Relaxed crystal structures

Cu4In3AlSe8 (P1), relaxed in r2SCAN:
{"group": "P1", "cell": {"a": 5.749, "b": 7.049, "c": 10.761, "alpha": 90.12, "beta": 74.51, "gamma": 65.94}, "sites": [["Cu", "1a", 0, 0, 0], ["Cu", "1a", 0.1216, 0.1317, 0.6359], ["Cu", "1a", 0.4911, 0.5154, 0.5113], ["Cu", "1a", 0.6203, 0.6337, 0.1257], ["In", "1a", 0.2436, 0.2579, 0.2559], ["In", "1a", 0.3764, 0.3822, 0.8757], ["In", "1a", 0.8658, 0.8826, 0.3855], ["Al", "1a", 0.7485, 0.7571, 0.7556], ["Se", "1a", 0.0646, 0.8212, 0.5824], ["Se", "1a", 0.192, 0.929, 0.1792], ["Se", "1a", 0.3131, 0.0494, 0.815], ["Se", "1a", 0.4141, 0.2142, 0.461], ["Se", "1a", 0.5906, 0.3169, 0.0656], ["Se", "1a", 0.7085, 0.4501, 0.6821], ["Se", "1a", 0.7719, 0.5723, 0.317], ["Se", "1a", 0.912, 0.7076, 0.9435]]}

DyCuOSe (P4/nmm), relaxed in r2SCAN:
{"group": "P4/nmm", "origin": 2, "cell": {"a": 3.861, "c": 8.726}, "sites": [["Dy", "2c", 0.25, 0.25, 0.3716], ["Cu", "2a", 0.75, 0.25, 0], ["O", "2b", 0.75, 0.25, 0.5], ["Se", "2c", 0.25, 0.25, 0.8177]]}

SrDyCuSe3 (Pnma), relaxed in r2SCAN:
{"group": "Pnma", "cell": {"a": 10.621, "b": 4.078, "c": 13.554}, "sites": [["Sr", "4c", 0.2294, 0.25, 0.0009], ["Dy", "4c", 0.4843, 0.25, 0.2444], ["Cu", "4c", 0.2622, 0.25, 0.7226], ["Se", "4c", 0.0848, 0.25, 0.6088], ["Se", "4c", 0.2372, 0.25, 0.3282], ["Se", "4c", 0.4485, 0.25, 0.6158]]}
